Relaxed structures: amorphous Ta70Sc15Zr15 oxide

A learned potential made each cell by melting and quenching, and DFT then relaxed it at 0 K.

A cell of the glass, with its volume free (O68Sc5Ta21Zr4), relaxed in r2SCAN+rVV10:
98
Lattice="10.8364 0 0 0 10.8364 0 0 0 10.8364" pbc="T T T"
Ta 0.614 1.493 0.295
O 6.774 1.461 0.259
O 4.268 10.415 0.253
O 0.205 5.529 0.536
O 8.251 6.649 0.751
O 8.508 0.047 0.998
O 9.856 2.149 0.973
Ta 7.025 5.212 1.019
Zr 8.388 8.714 0.969
O 6.402 9.026 0.998
O 5.064 4.703 1.119
O 0.997 10.669 1.227
O 7.915 3.681 1.434
O 1.655 2.553 1.488
O 2.704 8.828 1.472
O 4.466 7.156 1.571
O 10.379 8.259 1.656
Ta 4.757 9.016 1.836
Ta 8.061 1.758 1.882
Ta 10.621 6.414 2.094
O 2.845 4.745 2.791
Ta 4.529 5.674 2.799
O 6.536 5.871 2.823
Sc 1.137 9.186 2.772
O 6.542 1.476 2.92
O 8.172 9.016 3.093
O 3.997 2.051 3.197
O 9.072 6.268 3.247
O 1.181 7.112 3.174
O 4.34 10.264 3.25
Ta 2.339 2.715 3.268
O 0.282 4.736 3.35
O 9.025 1.032 3.44
O 5.593 8.282 3.585
O 1.415 1.26 4.024
O 8.326 3.482 4.005
O 3.532 6.927 4.128
Sc 7.299 7.352 4.239
O 10.673 9.542 4.291
Zr 5.319 0.869 4.368
O 4.875 4.723 4.494
Ta 8.863 10.088 4.478
Ta 9.6 4.828 4.553
Zr 1.962 5.66 4.644
O 2.409 9.429 4.699
O 2.435 3.668 5.031
Ta 4.142 8.615 5.066
O 7.373 0.555 5.321
Ta 8.767 2.112 5.331
Zr 1.097 10.823 5.612
O 9.949 0.628 5.722
O 10.179 3.353 5.699
O 0.186 5.879 5.724
O 8.569 5.98 5.721
O 5.863 7.14 5.748
O 8.058 8.887 5.67
O 4.779 2.191 5.791
O 5.195 10.067 5.785
Ta 4.288 3.966 6.133
O 3.021 5.602 6.517
O 7.777 2.801 6.769
O 3.499 8.064 6.765
O 1.816 1.355 6.932
O 5.845 4.583 7.09
Sc 6.898 10.077 7.113
Ta 9.875 6.116 7.346
O 0.658 9.713 7.278
Ta 6.279 6.669 7.516
O 9.559 7.845 7.947
O 8.743 10.684 7.93
O 3.47 3.469 7.952
O 7.902 5.72 8.033
O 6.632 8.368 8.076
O 0.952 6.49 8.178
Ta 2.868 6.806 8.183
Ta 7.369 3.7 8.42
O 10.036 4.627 8.442
O 4.116 0.702 8.461
Ta 2.602 1.882 8.503
O 4.773 6.33 8.613
Ta 10.216 9.529 8.607
O 6.549 0.156 8.982
O 5.841 2.783 8.954
O 8.439 2.441 9.319
O 3.009 8.343 9.386
O 1.165 2.781 9.623
Sc 0.829 4.825 9.646
O 2.766 5.41 9.621
O 10.262 0.478 9.743
O 1.985 0.464 9.836
Ta 8.266 0.566 9.85
Sc 4.536 4.338 9.844
O 6.64 4.883 9.997
O 0.56 8.906 10.011
O 8.63 9.315 9.963
Ta 5.106 1.048 10.078
O 3.857 2.441 10.408
Ta 2.238 9.564 10.597

A cell of the glass, with its volume free (O71Sc4Ta22Zr5), relaxed in r2SCAN+rVV10:
102
Lattice="11.0326 0 0 0 11.0326 0 0 0 11.0326" pbc="T T T"
O 9.354 6.031 0.062
Zr 10.147 8.218 0.225
O 3.745 10.831 0.237
Ta 7.028 9.111 0.503
Zr 2.169 5.319 0.634
O 4.072 5.882 0.669
O 7.164 10.962 0.699
Ta 9.429 4.216 0.808
O 0.89 6.957 0.841
O 10.004 10.322 0.773
Sc 7.283 1.886 1.007
O 9.465 2.22 1.008
O 5.284 2.966 1.008
Ta 5.871 5.471 1.01
O 6.479 7.161 1.014
Ta 10.922 0.82 1.141
O 7.641 4.267 1.362
O 2.588 3.587 1.764
O 8.431 8.473 1.812
O 1.535 10.97 1.788
O 2.862 8.567 1.912
O 10.675 4.689 2.112
O 5.344 9.603 2.117
Ta 3.303 10.463 2.06
O 10.836 8.544 2.463
O 4.114 1.145 2.607
Ta 4.196 3 2.679
Ta 1.461 7.633 2.656
O 0.552 1.994 2.814
O 5.232 4.875 2.801
O 1.99 5.804 2.805
O 9.886 0.309 2.957
O 7.374 1.812 3.007
Ta 9.218 9.546 3.138
Zr 0.997 3.971 3.4
O 7.484 10.154 3.62
O 7.215 6.174 4.014
Ta 5.584 9.865 3.965
O 3.629 10.059 4.014
O 2.864 3.198 4.189
O 5.435 2.998 4.316
Ta 10.724 1.311 4.474
O 10.299 3.287 4.532
O 1.69 7.918 4.543
Ta 5.913 4.898 4.697
O 9.233 8.447 4.665
Ta 7.234 1.869 4.811
O 0.481 10.606 4.851
O 5.855 8.321 4.959
O 5.813 0.448 5.112
O 8.941 1.127 5.216
O 4.201 5.457 5.23
O 7.572 3.709 5.284
O 1.247 4.822 5.273
Ta 8.018 7.206 5.46
O 1.124 1.941 5.67
Sc 2.524 6.47 5.84
Zr 1.858 9.665 5.981
Ta 2.355 3.297 6.084
O 9.292 6.096 6.127
Sc 9.654 4.131 6.239
O 3.668 8.128 6.325
O 6.453 5.969 6.377
O 3.983 2.551 6.5
O 3.233 10.918 6.587
O 7.396 8.291 6.886
Zr 4.87 0.882 6.985
Ta 5.435 8.15 7.012
O 7.009 1.6 7.127
O 1.243 7.989 7.156
O 2.574 4.885 7.332
O 9.93 2.423 7.438
O 0.655 10.756 7.639
O 8.126 4.224 7.849
O 5.343 9.874 7.793
O 10.871 4.869 7.96
O 1.469 2.601 8.092
O 5.474 3.725 8.102
Ta 6.358 5.343 8.3
O 5.148 6.871 8.366
Ta 0.032 1.178 8.52
Ta 8.13 2.273 8.501
O 7.872 6.456 8.847
Ta 1.601 4.342 8.933
O 4.557 1.034 9.041
Ta 1.329 7.942 9.04
O 9.234 0.819 9.096
Ta 9.466 5.558 9.143
O 2.936 9.103 9.053
O 10.54 7.196 9.276
O 2.099 6.293 9.556
Ta 4.309 10.195 9.604
Sc 4.95 2.995 9.914
O 9.191 3.746 9.937
O 6.958 2.216 9.988
O 3.082 3.874 10.048
O 6.067 4.889 10.214
O 8.369 8.743 10.336
O 5.548 9.024 10.305
O 0.625 9.156 10.286
O 0.539 1.231 10.4
O 0.544 4.426 10.561

A cell of the glass, with its volume free (O70Sc5Ta21Zr5), relaxed in r2SCAN+rVV10:
101
Lattice="10.9518 0 0 0 10.9518 0 0 0 10.9518" pbc="T T T"
O 6.571 6.002 0.047
Ta 3.407 8.684 0.24
O 1.991 10.046 0.272
Ta 4.968 4.87 0.374
O 4.818 9.782 0.409
O 7.248 0.936 0.615
O 0.143 1.549 0.606
O 10.875 7.271 0.587
Ta 9.055 8.521 0.586
O 10.364 9.902 0.845
O 8.866 3.96 0.999
O 0.488 4.532 1.237
O 7.49 9.022 1.484
Ta 0.895 0.066 1.716
O 3.775 4.033 1.778
Sc 6.155 10.663 1.75
O 3.007 8.073 1.983
O 2.372 1.278 2.077
O 6.189 4.536 2.129
O 8.982 7.104 2.102
Ta 10.781 6.04 2.206
Ta 8.063 4.386 2.645
O 5.414 6.783 2.59
O 5.074 1.292 2.83
O 10.323 0.485 2.947
Ta 3.552 2.565 2.887
O 1.336 9.781 3.117
O 5.422 9.386 3.171
O 7.363 0.4 3.288
O 1.192 6.444 3.303
Sc 7.306 7.841 3.276
O 9.779 4.954 3.382
Ta 4.213 8.035 3.441
O 7.831 2.852 3.577
O 7.331 5.78 4.001
O 5.085 3.379 4.117
Ta 5.442 5.31 4.055
O 8.498 9.13 4.1
O 2.329 3.095 4.154
O 3.645 6.074 4.218
Ta 9.068 10.904 4.266
Ta 6.356 1.704 4.389
O 3.114 8.708 4.948
O 5.576 7.609 5.01
Ta 1.366 9.795 5.041
O 1.782 0.636 5.19
O 9.937 1.655 5.33
Zr 1.863 6.278 5.309
O 0.642 7.823 5.381
O 10.429 10.039 5.415
Zr 0.918 2.495 5.543
O 7.732 0.685 5.628
O 5.055 1.055 5.576
O 0.887 4.651 5.831
O 7.082 2.988 6.01
O 5.492 5.092 6.004
Zr 4.581 8.39 6.601
Ta 8.665 2.036 6.837
O 2.963 7.02 7.012
Sc 10.492 8.408 6.986
O 1.269 9.57 7.077
O 6.042 9.859 7.146
O 10.082 3.221 7.22
O 3.57 10.115 7.214
O 1.701 2.528 7.285
O 8.546 8.714 7.356
Zr 4.889 0.674 7.537
Ta 6.215 4.167 7.459
O 10.702 6.425 7.657
O 4.862 2.796 7.874
O 2.725 4.7 7.873
O 7.492 5.654 7.907
O 8.861 0.54 8.03
Zr 0.561 4.433 7.956
O 5.082 7.306 8.214
O 7.581 3.003 8.343
Ta 7.572 9.873 8.372
Ta 2.107 10.216 8.65
Ta 3.409 6.203 8.838
Sc 2.965 2.875 8.905
O 0.677 0.371 8.998
O 6.407 0.672 9.008
O 3.328 0.809 8.978
O 5.317 5.17 9.016
O 10.933 8.632 9.071
Ta 6.75 6.723 9.277
O 2.906 8.518 9.301
O 6.649 8.617 9.468
O 1.591 6.233 9.562
Ta 10.725 6.845 9.584
O 1.053 3.23 9.661
O 10.163 4.863 9.655
Sc 10.053 0.328 10.079
Ta 7.199 2.052 10.134
O 9.148 2.191 10.123
O 8.739 7.215 10.061
O 8.621 9.875 10.072
O 3.473 4.358 10.26
O 5.913 3.263 10.745
O 4.07 6.761 10.764
Ta 10.566 3.389 10.923

A cell of the glass, with its volume free (O71Sc4Ta22Zr5), relaxed in r2SCAN+rVV10:
102
Lattice="11.1032 0 0 0 11.1032 0 0 0 11.1032" pbc="T T T"
O 0.039 6.432 0.099
O 2.446 7.001 0.185
O 1.643 3.565 0.405
Ta 9.404 5.624 0.539
Ta 3.02 9.072 0.598
O 7.697 0.807 0.742
O 9.915 9.924 0.658
Ta 5.973 10.88 0.69
Ta 9.87 0.666 0.908
Ta 7.493 2.888 1.013
O 6.982 9.318 0.999
O 3.392 10.983 1.025
Zr 2.449 1.677 1.24
O 8.429 7.152 1.181
O 0.605 0.975 1.321
O 7.896 4.703 1.338
Sc 1.5 5.405 1.467
O 4.308 8.166 1.529
Zr 6.178 7.441 1.673
O 1.509 9.123 1.717
O 9.309 2.43 1.788
O 10.506 4.898 1.991
O 6.036 2.745 2.073
Zr 9.073 8.844 2.089
O 3.477 4.939 2.335
O 5.745 0.149 2.502
O 3.411 2.166 2.993
O 1.634 6.704 2.957
O 9.07 10.806 3.073
O 1.247 3.721 3.187
O 6.023 6.388 3.311
O 10.481 8.245 3.28
Ta 10.315 3.44 3.369
Ta 1.225 8.373 3.521
O 7.627 8.499 3.483
Ta 3.029 3.959 3.748
O 5.351 8.872 3.708
Sc 5.386 1.771 3.788
O 8.46 3.752 3.834
O 10.734 1.653 3.874
O 2.704 9.63 3.942
Sc 6.945 10.371 4.082
O 8.405 6.527 4.641
Ta 10.032 0.059 4.776
O 7.088 1.196 4.763
Ta 6.577 7.388 4.842
O 4.658 0.226 4.984
O 4.664 3.433 5.011
O 10.466 4.423 5.051
Ta 4.167 9.57 5.055
O 0.33 9.975 5.092
O 2.571 5.113 5.266
Ta 8.629 4.884 5.399
O 1.687 7.701 5.386
O 4.519 7.397 5.503
O 8.564 10.185 5.645
O 6.389 5.583 5.751
O 6.262 9.299 5.785
O 9.829 1.299 6.224
O 7.41 3.546 6.211
Ta 3.035 6.579 6.3
Sc 7.753 1.631 6.601
Ta 5.547 4.096 6.607
O 10.247 7.777 6.593
O 7.621 7.644 6.871
O 3.293 9.264 6.88
Zr 0.751 8.821 7.013
O 4.242 5.36 7.325
O 8.979 5.322 7.389
Ta 7.524 9.644 7.354
O 5.79 2.248 7.532
O 1.993 7.161 7.839
O 0.224 10.533 7.836
O 8.235 0.198 7.981
Ta 9.167 7.232 8.07
O 8.933 2.719 8.153
O 3.387 3.033 8.183
O 5.838 9.982 8.162
Zr 10.375 1.097 8.292
O 6.448 4.859 8.448
O 3.556 0.189 8.487
O 4.598 7.525 8.74
Ta 4.113 9.399 8.699
O 0.781 2.383 8.815
O 8.415 8.813 8.835
Ta 4.521 1.662 8.942
O 10.901 7.888 8.977
Ta 8.321 4.18 9.078
O 1.238 5.183 9.214
Ta 5.107 5.849 9.459
Ta 2.07 3.492 9.585
O 8.706 6.148 9.724
Ta 1.302 6.997 9.759
O 2.385 8.944 9.76
O 3.736 4.819 10.023
O 9.915 1.088 10.253
O 7.051 3.285 10.293
O 5.628 1.025 10.35
O 3.286 2.09 10.476
O 9.562 4.006 10.507
O 4.753 9.651 10.557
O 5.908 6.39 11.031

A cell of the glass, with its volume free (O68Sc5Ta21Zr4), relaxed in r2SCAN+rVV10:
98
Lattice="11.1223 0 0 0 11.1223 0 0 0 11.1223" pbc="T T T"
O 11.062 3.548 0.148
Ta 5.973 10.259 0.436
O 1.716 0.482 0.718
O 9.782 5.768 0.682
O 1.177 8.99 0.919
O 10.364 10.522 0.907
O 7.606 10.967 0.855
Sc 9.131 1.02 1.21
O 1.544 5.01 1.163
O 4.301 10.783 1.224
Zr 5.614 7.029 1.388
O 3.688 7.93 1.351
O 4.633 5.319 1.754
O 9.562 2.995 1.968
Ta 10.839 4.651 1.99
Ta 0.962 10.73 2.181
O 5.957 8.919 2.276
O 6.638 3.76 2.909
O 7.909 1.417 2.987
Sc 4.116 9.684 2.954
O 10.391 0.422 3.126
O 0.254 6.313 3.123
O 10.823 9.049 3.124
O 2.217 9.788 3.145
O 1.694 1.142 3.299
O 0.742 3.665 3.318
O 6.259 6.527 3.281
O 9.317 4.959 3.359
O 5.092 0.264 3.539
Ta 8.38 3.34 3.461
Ta 5.075 4.709 3.501
O 7.879 9.89 3.631
O 3.72 3.339 3.686
Ta 6.748 0.428 4.202
Sc 6.687 8.24 4.214
Ta 2.068 2.611 4.294
Ta 9.652 10.249 4.269
O 3.632 5.838 4.409
Ta 0.094 7.613 4.372
O 4.622 8.432 4.678
O 9.311 7.992 4.898
O 1.849 7.881 5.035
O 9.026 2.964 5.241
O 5.899 4.756 5.305
O 6.639 1.883 5.38
O 8.775 0.273 5.567
Ta 3.522 7.186 5.575
O 11.017 9.769 5.558
O 6.298 10.222 5.627
O 2.94 1.597 5.796
O 1.026 3.172 5.94
O 10.852 6.563 6.201
O 7.241 7.883 6.206
Sc 10.44 4.179 6.301
O 8.566 5.372 6.41
Ta 8.041 1.921 6.764
Ta 8.977 7.177 6.827
Zr 6.596 5.114 7.089
O 2.396 6.32 7.106
O 4.797 6.591 7.056
Ta 7.229 9.8 7.186
O 0.789 0.575 7.38
O 9.137 9.224 7.397
Ta 2.176 1.994 7.455
Ta 11.091 10.025 7.48
O 9.714 2.495 7.628
O 7.068 3.254 7.596
O 3.251 3.685 7.713
O 1.08 8.63 7.708
O 7.543 0.438 7.861
O 11.017 4.687 8.12
Ta 3.645 5.393 8.339
Zr 0.694 6.523 8.288
O 6.011 9.133 8.328
O 7.537 6.663 8.403
O 9.856 6.997 8.638
O 3.184 1.043 8.654
O 5.422 5.116 8.882
O 1.041 2.681 9.25
Sc 5.789 7.353 9.219
O 10.657 10.139 9.382
Ta 10.184 3.024 9.469
O 2.071 5.234 9.545
O 8.921 4.444 9.698
O 3.743 7.043 9.687
O 0.855 7.579 10.138
O 3.005 9.744 10.148
O 5.421 0.276 10.209
Ta 8.697 6.248 10.318
O 9.38 1.679 10.399
Zr 3.438 0.668 10.653
Ta 1.808 3.841 10.823
O 9.072 8.136 10.889
Ta 2.637 8.166 10.918
O 5.866 8.5 10.861
Ta 10.681 9.063 10.871
O 6.952 6.265 11.019
O 3.235 2.709 11.102

A cell of the glass, with its volume free (O68Sc5Ta21Zr4), relaxed in r2SCAN+rVV10:
98
Lattice="10.7809 0 0 0 10.7809 0 0 0 10.7809" pbc="T T T"
O 9.474 2.654 0.074
O 1.299 8.056 0.114
O 6.271 8.455 0.06
Sc 7.72 9.953 0.066
Zr 0.558 3.462 0.191
O 4.292 3.999 0.286
Ta 3.98 5.934 0.336
O 4.526 1.25 0.533
O 7.23 1.301 0.49
Zr 10.246 7.058 0.635
O 0.347 5.274 0.85
Ta 5.55 2.765 0.883
O 7.36 3.695 1.038
O 3.554 7.698 1.081
O 5.794 5.994 1.207
O 2.005 2.312 1.256
O 8.347 6.456 1.278
Ta 6.833 7.532 1.686
O 2.118 10.437 1.82
Ta 8.77 2.364 1.917
Ta 2.007 8.569 1.878
O 7.853 9.259 1.958
O 3.195 5.346 2.099
O 10.768 8.454 2.176
O 9.302 0.568 2.261
O 10.409 3.093 2.381
O 5.224 3.459 2.719
Ta 2.097 1.338 2.844
O 5.971 7.77 3.327
Ta 9.337 9.581 3.294
O 3.823 1.026 3.437
O 7.794 2.9 3.54
O 2.321 8.017 3.633
O 2.305 3.161 3.716
Ta 3.653 4.503 3.664
O 8.764 7.893 3.943
O 10.19 5.172 4.083
O 0.735 1.406 4.152
O 0.109 9.887 4.419
Sc 0.404 3.559 4.493
O 5.142 5.425 4.513
Ta 6.586 3.967 4.566
O 7.472 5.721 4.718
O 8.562 10.674 4.746
O 2.516 5.504 4.843
O 4.697 3.052 5.084
Ta 9.385 6.482 5.138
Ta 5.9 7.202 5.225
O 0.359 7.265 5.239
Ta 4.478 1.128 5.294
O 6.228 0.637 5.456
Ta 2.19 7.302 5.484
Ta 10.303 0.56 5.562
O 4.144 7.729 5.559
O 3.34 10.411 5.591
O 9.859 2.498 5.729
O 6.891 8.813 5.67
O 6.908 3.481 6.288
O 9.309 5.168 6.61
O 1.06 3.771 6.701
O 9.137 7.675 6.741
Ta 7.294 10.304 6.728
O 2.054 8.705 6.94
O 0.763 0.605 7.013
O 6.113 6.735 7.049
O 9.195 10.57 7.068
O 4.209 1.32 7.219
O 1.923 6.267 7.332
Ta 9.954 3.7 7.505
Ta 3.537 9.922 7.475
O 3.939 4.122 7.622
O 5.439 9.734 7.587
Sc 5.521 2.869 7.662
O 7.021 1.203 8.029
Ta 2.231 4.46 8.159
O 9.637 1.952 8.27
O 7.567 9.151 8.438
Ta 9.136 7.835 8.594
O 0.072 9.131 8.624
Ta 10.65 0.242 8.727
Zr 5.845 7.809 8.707
O 3.771 8.231 8.698
O 8.331 3.907 8.835
Zr 1.713 7.694 8.842
O 2.651 10.61 8.948
O 0.234 4.236 9.004
O 7.768 6.64 9.163
O 10.554 6.731 9.295
Ta 7.998 2.065 9.496
O 2.308 3.081 9.55
O 6.158 3.08 9.639
O 5.276 6.041 9.635
O 8.953 0.275 9.73
O 2.568 5.823 9.741
O 0.728 1.062 10.143
Sc 7.081 5.1 10.24
Sc 2.772 1.3 10.31
O 9.123 8.551 10.502
